Relaxed structures from a DFT study of interstitial F at the Σ5 (310)[001] symmetric tilt grain boundary in CsCl-type RuAl

They can include metastable forms and reference structures, such as a clean host or a free molecule. Learned potentials proposed many of the starting structures, and made any amorphous part.

A periodic cell (Al78FRu78), relaxed in r2SCAN with the first 24 atoms held:
157
Lattice="8.9491 0 0 0 9.4332 0 0 0 25.0331" pbc="T T T"
Ru 1.492 8.683 0.612
Ru 4.475 8.683 0.612
Ru 7.458 8.683 0.612
Al 0 4.099 0.861
Al 2.983 4.099 0.861
Al 5.966 4.099 0.861
Ru 1.492 5.923 1.692
Ru 4.475 5.923 1.692
Ru 7.458 5.923 1.692
Al 0 0.98 1.961
Al 2.983 0.98 1.961
Al 5.966 0.98 1.961
Al 0 8.631 23.527
Al 2.983 8.631 23.527
Al 5.966 8.631 23.527
Ru 1.492 3.82 23.87
Ru 4.475 3.82 23.87
Ru 7.458 3.82 23.87
Al 0 1.786 24.472
Al 2.983 1.786 24.472
Al 5.966 1.786 24.472
Ru 0 6.539 24.729
Ru 2.983 6.539 24.729
Ru 5.966 6.539 24.729
Ru 1.492 2.954 2.527
Ru 4.474 2.954 2.526
Ru 7.458 2.953 2.525
Al 0 7.751 2.618
Al 2.983 7.751 2.618
Al 5.966 7.751 2.618
Al 0.001 4.8 3.606
Al 2.983 4.8 3.608
Al 5.966 4.8 3.606
Ru 1.491 0.096 3.672
Ru 4.475 0.096 3.671
Ru 7.458 0.097 3.669
Al 0.001 2.025 4.517
Al 2.984 2.025 4.519
Al 5.966 2.025 4.517
Ru 1.491 6.709 4.464
Ru 4.475 6.708 4.465
Ru 7.458 6.707 4.464
Ru 1.492 3.86 5.464
Ru 4.476 3.86 5.463
Ru 7.458 3.858 5.461
Al 2.984 8.54 5.52
Al 5.974 8.542 5.517
Al 8.943 8.542 5.517
Al 2.984 5.78 6.34
Al 5.971 5.778 6.338
Al 8.947 5.778 6.338
Ru 1.491 1.028 6.398
Ru 4.478 1.028 6.397
Ru 7.459 1.03 6.398
Al 2.985 2.869 7.359
Al 5.973 2.866 7.359
Al 8.946 2.866 7.359
Ru 1.479 7.609 7.355
Ru 4.489 7.609 7.354
Ru 7.459 7.607 7.377
Al 2.985 0.108 8.249
Ru 1.485 4.794 8.201
Ru 4.485 4.794 8.2
Ru 7.46 4.799 8.199
Al 5.981 0.111 8.259
Al 8.938 0.111 8.259
Al 2.985 6.574 9.161
Ru 1.49 1.962 9.314
Ru 4.481 1.962 9.314
Ru 7.46 1.958 9.337
Al 5.98 6.577 9.257
Al 8.939 6.577 9.257
Al 2.985 3.913 9.967
Al 5.983 3.907 9.969
Al 8.937 3.907 9.969
Ru 1.482 8.475 10.088
Ru 4.489 8.475 10.088
Ru 7.46 8.486 10.142
Al 0.018 0.801 11.028
Al 2.986 0.827 10.994
Al 5.953 0.801 11.029
Ru 1.47 5.532 11.314
Ru 4.5 5.531 11.313
Ru 7.46 5.586 11.305
Al 2.986 7.402 11.625
Al 5.974 7.611 11.875
Al 8.945 7.611 11.875
Ru 2.984 2.966 12.222
Ru 5.99 2.95 12.223
Ru 8.928 2.95 12.223
F 2.984 8.468 12.999
Ru 7.462 0.823 13.157
Ru 1.424 1.001 13.19
Ru 4.548 1.001 13.191
Al 2.985 5.4 13.429
Al 5.976 5.419 13.402
Al 8.944 5.42 13.402
Ru 1.479 3.584 14.223
Ru 4.491 3.584 14.223
Ru 7.46 3.571 14.22
Al 0.005 8.466 14.462
Al 5.966 8.466 14.462
Al 2.986 8.297 14.711
Ru 7.46 6.496 15.144
Al 2.985 1.727 15.181
Al 5.99 1.736 15.195
Al 8.93 1.736 15.195
Ru 1.46 6.447 15.192
Ru 4.511 6.447 15.192
Al 2.985 4.619 16.188
Al 5.989 4.616 16.188
Al 8.931 4.616 16.188
Ru 7.46 9.342 16.209
Ru 1.48 9.361 16.218
Ru 4.491 9.361 16.218
Ru 1.493 2.728 17.039
Ru 4.478 2.728 17.039
Ru 7.46 2.726 17.049
Al 5.975 7.431 17.105
Al 8.944 7.432 17.105
Al 2.985 7.413 17.163
Al 2.985 0.882 18.084
Al 5.973 0.883 18.086
Al 8.945 0.882 18.086
Ru 1.487 5.56 18.059
Ru 4.483 5.561 18.058
Ru 7.46 5.57 18.052
Al 0 3.642 18.922
Al 2.984 3.641 18.918
Al 5.968 3.642 18.922
Ru 1.487 8.405 18.985
Ru 4.481 8.405 18.985
Ru 7.459 8.401 18.981
Ru 1.492 1.812 19.943
Ru 4.476 1.812 19.944
Ru 7.458 1.812 19.946
Al -0.001 6.55 19.937
Al 5.968 6.55 19.937
Al 2.984 6.55 19.937
Ru 1.492 4.61 20.782
Ru 4.474 4.61 20.783
Ru 7.458 4.611 20.783
Al 2.984 9.326 20.838
Al 5.969 9.327 20.84
Al 8.947 9.327 20.84
Al 0.001 2.826 21.828
Al 2.983 2.825 21.827
Al 5.966 2.826 21.828
Ru 1.492 7.449 21.886
Ru 4.475 7.449 21.886
Ru 7.458 7.449 21.886
Al 0 5.487 22.544
Al 2.983 5.487 22.544
Al 5.966 5.487 22.544
Ru 1.492 0.953 22.709
Ru 4.475 0.954 22.709
Ru 7.458 0.954 22.711

A periodic cell (Al78FRu78), relaxed in r2SCAN with the first 24 atoms held:
157
Lattice="8.9491 0 0 0 9.4332 0 0 0 25.0331" pbc="T T T"
Ru 1.492 8.683 0.612
Ru 4.475 8.683 0.612
Ru 7.458 8.683 0.612
Al 0 4.099 0.861
Al 2.983 4.099 0.861
Al 5.966 4.099 0.861
Ru 1.492 5.923 1.692
Ru 4.475 5.923 1.692
Ru 7.458 5.923 1.692
Al 0 0.98 1.961
Al 2.983 0.98 1.961
Al 5.966 0.98 1.961
Al 0 8.631 23.527
Al 2.983 8.631 23.527
Al 5.966 8.631 23.527
Ru 1.492 3.82 23.87
Ru 4.475 3.82 23.87
Ru 7.458 3.82 23.87
Al 0 1.786 24.472
Al 2.983 1.786 24.472
Al 5.966 1.786 24.472
Ru 0 6.539 24.729
Ru 2.983 6.539 24.729
Ru 5.966 6.539 24.729
Ru 1.49 2.953 2.529
Ru 4.473 2.953 2.528
Ru 7.456 2.952 2.528
Al 2.981 7.75 2.62
Al 5.965 7.75 2.619
Al 8.948 7.75 2.62
Al 2.98 4.797 3.611
Al 5.963 4.796 3.61
Al 8.946 4.797 3.61
Ru 1.489 0.094 3.675
Ru 4.472 0.094 3.673
Ru 7.455 0.095 3.672
Al 2.98 2.02 4.523
Al 5.962 2.021 4.522
Al 8.946 2.02 4.522
Ru 1.487 6.705 4.466
Ru 4.471 6.705 4.466
Ru 7.452 6.704 4.466
Ru 1.486 3.854 5.468
Ru 4.47 3.854 5.468
Ru 7.453 3.853 5.468
Al 2.98 8.534 5.524
Al 5.965 8.537 5.523
Al 8.937 8.536 5.521
Al 2.979 5.776 6.341
Al 5.962 5.775 6.34
Al 8.94 5.775 6.338
Ru 1.485 1.018 6.405
Ru 4.47 1.022 6.405
Ru 7.451 1.022 6.405
Al 2.977 2.856 7.366
Al 5.963 2.852 7.369
Al 8.941 2.852 7.368
Ru 1.474 7.601 7.359
Ru 4.479 7.604 7.37
Ru 7.448 7.601 7.382
Ru 1.477 4.785 8.197
Ru 4.476 4.785 8.201
Ru 7.449 4.789 8.198
Al 2.982 0.098 8.263
Al 5.963 0.104 8.271
Al 8.927 0.101 8.268
Al 2.978 6.561 9.176
Ru 1.486 1.942 9.332
Ru 4.464 1.948 9.338
Al 5.962 6.573 9.263
Al 8.921 6.562 9.252
Ru 7.456 1.945 9.351
Al 2.975 3.903 9.96
Al 5.97 3.893 9.96
Al 8.929 3.897 9.966
Ru 1.464 8.445 10.081
Ru 4.471 8.473 10.127
Ru 7.433 8.477 10.15
Al 0.025 0.773 11.049
Al 2.971 0.782 11.047
Al 5.946 0.8 11.049
Ru 1.46 5.502 11.307
Ru 4.492 5.514 11.315
Ru 7.435 5.56 11.309
Al 3.004 7.404 11.646
Al 8.876 7.56 11.849
Al 5.933 7.61 11.908
Ru 8.914 2.938 12.212
Ru 3.031 2.951 12.207
Ru 6.002 2.951 12.207
F 2.299 8.113 13.078
Ru 7.476 0.804 13.167
Ru 4.516 0.93 13.209
Ru 1.476 1.011 13.202
Al 0.011 5.408 13.408
Al 3.006 5.359 13.417
Al 5.977 5.399 13.405
Ru 1.493 3.579 14.201
Ru 4.508 3.564 14.226
Ru 7.468 3.565 14.219
Al 5.958 8.48 14.469
Al 8.911 8.482 14.488
Al 3.119 8.474 14.587
Ru 7.46 6.506 15.121
Al 2.999 1.74 15.192
Al 5.996 1.733 15.187
Al 8.946 1.737 15.194
Ru 1.495 6.477 15.189
Ru 4.499 6.477 15.157
Al 0.006 4.642 16.163
Al 2.995 4.626 16.169
Al 5.99 4.633 16.178
Ru 1.502 9.357 16.199
Ru 7.458 9.356 16.225
Ru 4.514 9.376 16.261
Ru 1.5 2.74 17.033
Ru 4.488 2.74 17.037
Ru 7.472 2.741 17.039
Al 0.005 7.438 17.094
Al 2.993 7.435 17.11
Al 5.984 7.427 17.098
Ru 1.5 5.572 18.04
Ru 4.485 5.575 18.044
Ru 7.471 5.577 18.04
Al 0.01 0.891 18.079
Al 2.985 0.897 18.086
Al 5.987 0.902 18.102
Al 0.01 3.654 18.914
Al 2.99 3.652 18.913
Al 5.975 3.654 18.916
Ru 1.498 8.411 18.973
Ru 4.484 8.409 18.977
Ru 7.467 8.407 18.976
Ru 1.497 1.82 19.941
Ru 4.48 1.821 19.945
Ru 7.469 1.822 19.946
Al 0.009 6.554 19.928
Al 2.987 6.555 19.929
Al 5.973 6.554 19.929
Ru 1.497 4.617 20.777
Ru 4.479 4.616 20.777
Ru 7.463 4.617 20.777
Al 0.006 9.33 20.835
Al 2.987 9.33 20.834
Al 5.972 9.331 20.836
Al 0.005 2.831 21.829
Al 2.986 2.83 21.827
Al 5.97 2.831 21.827
Ru 1.495 7.453 21.88
Ru 4.478 7.452 21.882
Ru 7.461 7.453 21.881
Al 0.004 5.491 22.541
Al 2.987 5.491 22.541
Al 5.97 5.491 22.541
Ru 1.493 0.955 22.708
Ru 4.476 0.956 22.707
Ru 7.459 0.956 22.708

A periodic cell (Al78FRu78), relaxed in r2SCAN with the first 24 atoms held:
157
Lattice="8.9491 0 0 0 9.4332 0 0 0 25.0331" pbc="T T T"
Ru 1.492 8.683 0.612
Ru 4.475 8.683 0.612
Ru 7.458 8.683 0.612
Al 0 4.099 0.861
Al 2.983 4.099 0.861
Al 5.966 4.099 0.861
Ru 1.492 5.923 1.692
Ru 4.475 5.923 1.692
Ru 7.458 5.923 1.692
Al 0 0.98 1.961
Al 2.983 0.98 1.961
Al 5.966 0.98 1.961
Al 0 8.631 23.527
Al 2.983 8.631 23.527
Al 5.966 8.631 23.527
Ru 1.492 3.82 23.87
Ru 4.475 3.82 23.87
Ru 7.458 3.82 23.87
Al 0 1.786 24.472
Al 2.983 1.786 24.472
Al 5.966 1.786 24.472
Ru 0 6.539 24.729
Ru 2.983 6.539 24.729
Ru 5.966 6.539 24.729
Ru 1.492 2.954 2.532
Ru 4.475 2.954 2.536
Ru 7.457 2.955 2.536
Al 5.966 7.75 2.625
Al 0 7.751 2.625
Al 2.983 7.751 2.625
Al 0 4.801 3.614
Al 2.984 4.801 3.613
Al 5.966 4.801 3.615
Ru 1.492 0.097 3.681
Ru 4.475 0.097 3.68
Ru 7.457 0.096 3.68
Al 0 2.02 4.533
Al 2.985 2.02 4.533
Al 5.967 2.022 4.532
Ru 1.492 6.711 4.474
Ru 4.474 6.71 4.475
Ru 7.458 6.71 4.475
Ru 1.492 3.858 5.471
Ru 4.475 3.86 5.476
Ru 7.459 3.86 5.475
Al 0 8.542 5.537
Al 2.984 8.542 5.537
Al 5.966 8.541 5.538
Al 0.003 5.784 6.348
Al 2.982 5.784 6.348
Al 5.967 5.787 6.349
Ru 1.493 1.023 6.423
Ru 4.477 1.024 6.424
Ru 7.457 1.024 6.423
Al 0.006 2.866 7.375
Al 2.98 2.866 7.375
Al 5.968 2.865 7.373
Ru 1.493 7.608 7.394
Ru 4.474 7.61 7.394
Ru 7.46 7.611 7.394
Ru 1.494 4.806 8.207
Ru 4.475 4.804 8.201
Ru 7.462 4.805 8.201
Al 2.991 0.094 8.295
Al 5.968 0.087 8.306
Al 8.945 0.094 8.295
Ru 4.473 1.958 9.342
Ru 7.464 1.958 9.341
Al 0 6.589 9.274
Al 2.987 6.589 9.274
Al 5.968 6.599 9.259
Ru 1.494 1.956 9.351
Al 5.969 3.92 9.946
Al 0.005 3.925 9.97
Al 2.983 3.925 9.97
Ru 1.494 8.462 10.146
Ru 4.471 8.448 10.199
Ru 7.466 8.448 10.199
Al 0 0.755 11.022
Al 2.988 0.755 11.022
Al 5.969 0.788 11.01
Ru 1.494 5.589 11.246
Ru 4.503 5.578 11.268
Ru 7.434 5.578 11.268
Al 0.046 7.574 11.969
Al 2.942 7.574 11.97
Al 5.969 7.605 11.955
Ru 2.991 2.874 12.16
Ru 5.965 2.946 12.157
Ru 8.946 2.875 12.159
Ru 1.494 0.747 13.145
Ru 4.511 0.868 13.134
Ru 7.426 0.869 13.134
Al 3.038 5.228 13.253
Al 8.9 5.228 13.253
Al 5.968 5.314 13.348
Ru 1.494 6.959 14.011
Ru 1.494 3.449 14.157
Ru 4.479 3.505 14.21
Ru 7.457 3.506 14.208
Al 3.167 8.599 14.413
Al 8.769 8.599 14.412
Al 5.968 8.499 14.452
Ru 4.463 6.501 14.991
Ru 7.473 6.501 14.991
Al 2.994 1.714 15.19
Al 5.968 1.716 15.173
Al 8.942 1.714 15.189
F 1.492 5.78 15.975
Al 3.044 4.576 16.116
Al 5.968 4.642 16.119
Al 8.892 4.577 16.116
Ru 1.493 9.3 16.132
Ru 4.502 9.357 16.225
Ru 7.435 9.357 16.225
Ru 1.493 2.736 17.029
Ru 4.494 2.718 17.03
Ru 7.443 2.718 17.029
Al 5.968 7.395 17.04
Al 3.045 7.48 17.101
Al 8.89 7.48 17.101
Ru 4.449 5.575 17.979
Ru 7.486 5.574 17.979
Al 0.013 0.874 18.061
Al 2.972 0.874 18.061
Al 5.968 0.897 18.094
Ru 1.494 5.529 18.185
Al 3.017 3.612 18.903
Al 8.916 3.613 18.903
Al 5.967 3.665 18.899
Ru 1.492 8.383 18.934
Ru 4.496 8.409 18.966
Ru 7.438 8.409 18.966
Ru 1.492 1.812 19.934
Ru 4.476 1.809 19.94
Ru 7.458 1.809 19.941
Al 5.967 6.537 19.899
Al 3.021 6.575 19.94
Al 8.913 6.575 19.94
Ru 1.492 4.623 20.751
Ru 4.478 4.616 20.766
Ru 7.455 4.616 20.767
Al 0.003 9.321 20.818
Al 2.98 9.322 20.818
Al 5.966 9.326 20.841
Al 0 2.832 21.822
Al 2.984 2.832 21.821
Al 5.966 2.83 21.821
Ru 1.492 7.455 21.873
Ru 4.478 7.452 21.88
Ru 7.455 7.452 21.88
Al 0.003 5.488 22.536
Al 2.981 5.488 22.536
Al 5.966 5.489 22.536
Ru 1.492 0.955 22.7
Ru 4.473 0.955 22.706
Ru 7.459 0.955 22.706

A periodic cell (Al78FRu78), relaxed in r2SCAN with the first 24 atoms held:
157
Lattice="8.9491 0 0 0 9.4332 0 0 0 25.0331" pbc="T T T"
Ru 1.492 8.683 0.612
Ru 4.475 8.683 0.612
Ru 7.458 8.683 0.612
Al 0 4.099 0.861
Al 2.983 4.099 0.861
Al 5.966 4.099 0.861
Ru 1.492 5.923 1.692
Ru 4.475 5.923 1.692
Ru 7.458 5.923 1.692
Al 0 0.98 1.961
Al 2.983 0.98 1.961
Al 5.966 0.98 1.961
Al 0 8.631 23.527
Al 2.983 8.631 23.527
Al 5.966 8.631 23.527
Ru 1.492 3.82 23.87
Ru 4.475 3.82 23.87
Ru 7.458 3.82 23.87
Al 0 1.786 24.472
Al 2.983 1.786 24.472
Al 5.966 1.786 24.472
Ru 0 6.539 24.729
Ru 2.983 6.539 24.729
Ru 5.966 6.539 24.729
Ru 1.492 2.962 2.542
Ru 4.474 2.962 2.536
Ru 7.458 2.962 2.536
Al 0 7.753 2.627
Al 2.983 7.752 2.627
Al 5.966 7.755 2.627
Al 0 4.818 3.616
Al 2.984 4.818 3.616
Al 5.966 4.821 3.61
Ru 1.492 0.103 3.679
Ru 4.475 0.108 3.682
Ru 7.457 0.109 3.682
Al 0.001 2.041 4.529
Al 2.984 2.04 4.53
Al 5.967 2.04 4.528
Ru 1.491 6.727 4.486
Ru 4.474 6.729 4.479
Ru 7.458 6.729 4.479
Ru 1.492 3.889 5.48
Ru 4.482 3.887 5.471
Ru 7.451 3.887 5.471
Al 0.002 8.566 5.541
Al 2.983 8.566 5.541
Al 5.966 8.566 5.539
Ru 1.492 1.058 6.413
Ru 4.482 1.06 6.422
Ru 7.452 1.059 6.422
Al 2.994 5.803 6.362
Al 5.967 5.809 6.354
Al 8.94 5.803 6.363
Al 3.02 2.937 7.349
Al 8.916 2.937 7.35
Al 5.968 2.917 7.389
Ru 1.492 7.624 7.389
Ru 4.483 7.641 7.399
Ru 7.452 7.641 7.398
Ru 1.494 4.844 8.247
Ru 4.495 4.859 8.24
Ru 7.441 4.859 8.24
Al 3.001 0.107 8.27
Al 5.968 0.144 8.297
Al 8.934 0.108 8.271
Ru 1.494 1.961 9.127
Al 5.968 6.644 9.302
Al 2.988 6.654 9.29
Al 8.947 6.654 9.289
Ru 4.454 2.028 9.374
Ru 7.484 2.029 9.376
Al 3.047 4.013 10.009
Al 8.889 4.014 10.008
Al 5.968 3.971 10.061
Ru 1.494 8.539 10.157
Ru 4.484 8.521 10.171
Ru 7.453 8.521 10.171
Al 0.02 0.837 10.974
Al 2.969 0.837 10.972
Al 5.969 0.839 11.007
F 1.496 3.221 11.053
Ru 1.493 5.844 11.35
Ru 4.476 5.663 11.353
Ru 7.46 5.662 11.352
Al 5.968 7.718 11.975
Al 3.011 7.753 11.974
Al 8.925 7.753 11.974
Ru 3.311 2.858 12.294
Ru 5.97 2.879 12.322
Ru 8.624 2.86 12.29
Ru 4.481 0.596 13.129
Ru 7.457 0.599 13.13
Ru 1.495 0.713 13.093
Al 0.005 5.329 13.36
Al 2.98 5.329 13.359
Al 5.969 5.342 13.392
Ru 1.493 3.481 14.166
Ru 4.51 3.493 14.332
Ru 7.427 3.491 14.333
Al 0.018 8.403 14.505
Al 2.969 8.403 14.505
Al 5.968 8.363 14.523
Al 0.023 1.641 15.139
Al 2.965 1.641 15.139
Ru 1.494 6.432 15.063
Ru 4.468 6.413 15.101
Ru 7.468 6.414 15.103
Al 5.968 1.597 15.166
Al 0.034 4.59 16.162
Al 2.952 4.59 16.161
Al 5.968 4.627 16.224
Ru 1.494 9.299 16.223
Ru 4.471 9.294 16.218
Ru 7.466 9.294 16.218
Ru 1.493 2.677 17.017
Ru 4.476 2.682 17.014
Ru 7.46 2.683 17.015
Al 0.009 7.371 17.077
Al 2.978 7.37 17.076
Al 5.967 7.372 17.09
Ru 1.493 5.533 18.027
Ru 4.463 5.535 18.036
Ru 7.472 5.535 18.036
Al 0.003 0.855 18.082
Al 2.983 0.855 18.082
Al 5.968 0.852 18.079
Al 0.003 3.61 18.901
Al 2.982 3.61 18.9
Al 5.967 3.615 18.902
Ru 1.492 8.369 18.964
Ru 4.473 8.371 18.962
Ru 7.461 8.371 18.962
Ru 1.492 1.791 19.937
Ru 4.477 1.792 19.936
Ru 7.457 1.791 19.936
Al 0.003 6.53 19.928
Al 2.982 6.53 19.927
Al 5.967 6.526 19.921
Ru 1.492 4.596 20.769
Ru 4.474 4.594 20.771
Ru 7.458 4.595 20.771
Al 0.001 9.305 20.826
Al 2.983 9.306 20.826
Al 5.966 9.303 20.825
Al 0.001 2.818 21.821
Al 2.983 2.818 21.821
Al 5.967 2.818 21.823
Ru 1.492 7.439 21.882
Ru 4.475 7.44 21.879
Ru 7.458 7.44 21.879
Al 0.001 5.479 22.537
Al 2.983 5.479 22.537
Al 5.966 5.48 22.537
Ru 1.492 0.949 22.704
Ru 4.475 0.949 22.704
Ru 7.458 0.949 22.704

A periodic cell (Al78FRu78), relaxed in r2SCAN with the first 24 atoms held:
157
Lattice="8.9491 0 0 0 9.4332 0 0 0 25.0331" pbc="T T T"
Ru 1.492 8.683 0.612
Ru 4.475 8.683 0.612
Ru 7.458 8.683 0.612
Al 0 4.099 0.861
Al 2.983 4.099 0.861
Al 5.966 4.099 0.861
Ru 1.492 5.923 1.692
Ru 4.475 5.923 1.692
Ru 7.458 5.923 1.692
Al 0 0.98 1.961
Al 2.983 0.98 1.961
Al 5.966 0.98 1.961
Al 0 8.631 23.527
Al 2.983 8.631 23.527
Al 5.966 8.631 23.527
Ru 1.492 3.82 23.87
Ru 4.475 3.82 23.87
Ru 7.458 3.82 23.87
Al 0 1.786 24.472
Al 2.983 1.786 24.472
Al 5.966 1.786 24.472
Ru 0 6.539 24.729
Ru 2.983 6.539 24.729
Ru 5.966 6.539 24.729
Ru 1.492 2.961 2.536
Ru 4.475 2.96 2.534
Ru 7.458 2.96 2.534
Al 0 7.758 2.619
Al 2.984 7.757 2.619
Al 5.966 7.757 2.619
Al -0.001 4.814 3.612
Al 2.985 4.814 3.612
Al 5.966 4.815 3.61
Ru 1.492 0.107 3.679
Ru 4.475 0.108 3.679
Ru 7.457 0.108 3.679
Al -0.001 2.04 4.526
Al 2.986 2.04 4.526
Al 5.967 2.037 4.529
Ru 1.492 6.73 4.466
Ru 4.475 6.731 4.467
Ru 7.458 6.731 4.467
Ru 1.492 3.884 5.47
Ru 4.479 3.882 5.47
Ru 7.455 3.882 5.47
Al 2.986 8.567 5.535
Al 5.966 8.567 5.537
Al 8.948 8.567 5.534
Al 2.994 5.815 6.333
Al 5.968 5.819 6.336
Al 8.941 5.815 6.333
Ru 1.493 1.057 6.411
Ru 4.476 1.055 6.421
Ru 7.459 1.055 6.421
Al 2.996 2.905 7.363
Al 5.968 2.904 7.377
Al 8.939 2.905 7.362
Ru 1.493 7.635 7.379
Ru 4.477 7.646 7.394
Ru 7.458 7.646 7.393
Ru 1.494 4.857 8.179
Ru 4.487 4.857 8.198
Ru 7.45 4.857 8.198
Al 0.002 0.131 8.289
Al 2.986 0.131 8.289
Al 5.968 0.137 8.3
Ru 1.494 2.003 9.309
Al 2.989 6.643 9.271
Al 8.947 6.643 9.271
Al 5.968 6.65 9.278
Ru 4.474 2.02 9.354
Ru 7.464 2.019 9.352
Al 0.01 3.986 9.916
Al 2.978 3.986 9.917
Al 5.969 3.973 9.991
Ru 1.494 8.506 10.137
Ru 4.478 8.52 10.171
Ru 7.458 8.52 10.17
Al 0.004 0.838 11.03
Al 2.983 0.838 11.031
Al 5.969 0.852 11.028
Ru 1.493 5.537 11.329
Ru 4.482 5.657 11.293
Ru 7.454 5.657 11.294
Al 0.022 7.646 11.929
Al 2.965 7.645 11.929
Al 5.968 7.706 11.957
Ru 3.346 3.091 12.097
Ru 8.589 3.091 12.095
Ru 5.967 2.978 12.255
F 1.492 2.08 12.696
Ru 4.488 0.719 13.146
Ru 7.449 0.716 13.146
Ru 1.494 9.339 13.092
Al 3.074 5.371 13.396
Al 5.967 5.356 13.393
Al 8.863 5.372 13.396
Ru 1.493 3.626 14.155
Ru 4.504 3.482 14.323
Ru 7.431 3.483 14.322
Al 3.144 8.351 14.521
Al 5.968 8.4 14.512
Al 8.793 8.351 14.521
Ru 1.494 6.516 15.029
Al 0.012 1.627 15.155
Al 2.974 1.627 15.155
Al 5.969 1.628 15.179
Ru 4.512 6.406 15.172
Ru 7.424 6.406 15.171
Al 0.043 4.606 16.141
Al 2.943 4.605 16.141
Al 5.968 4.569 16.215
Ru 1.494 9.281 16.182
Ru 4.493 9.305 16.262
Ru 7.444 9.304 16.261
Ru 1.493 2.685 16.997
Ru 4.464 2.676 17.035
Ru 7.472 2.677 17.035
Al 0.013 7.377 17.09
Al 2.973 7.377 17.09
Al 5.968 7.373 17.128
Ru 1.493 5.532 18.02
Ru 4.462 5.526 18.042
Ru 7.473 5.525 18.042
Al 0.024 0.848 18.075
Al 2.961 0.848 18.076
Al 5.968 0.862 18.111
Al 0.013 3.611 18.901
Al 2.972 3.611 18.901
Al 5.967 3.611 18.911
Ru 1.492 8.368 18.972
Ru 4.469 8.37 18.978
Ru 7.465 8.37 18.978
Ru 1.492 1.79 19.937
Ru 4.467 1.792 19.943
Ru 7.466 1.792 19.944
Al 0.005 6.524 19.929
Al 2.979 6.524 19.929
Al 5.966 6.523 19.925
Ru 1.492 4.596 20.773
Ru 4.473 4.59 20.774
Ru 7.459 4.59 20.774
Al 0.004 9.305 20.834
Al 2.979 9.306 20.834
Al 5.966 9.307 20.832
Al 0.004 2.817 21.825
Al 2.98 2.817 21.825
Al 5.966 2.815 21.824
Ru 1.492 7.436 21.885
Ru 4.475 7.438 21.882
Ru 7.457 7.437 21.883
Al -0.001 5.478 22.539
Al 2.984 5.478 22.539
Al 5.966 5.478 22.538
Ru 1.492 0.948 22.707
Ru 4.475 0.948 22.707
Ru 7.458 0.948 22.707
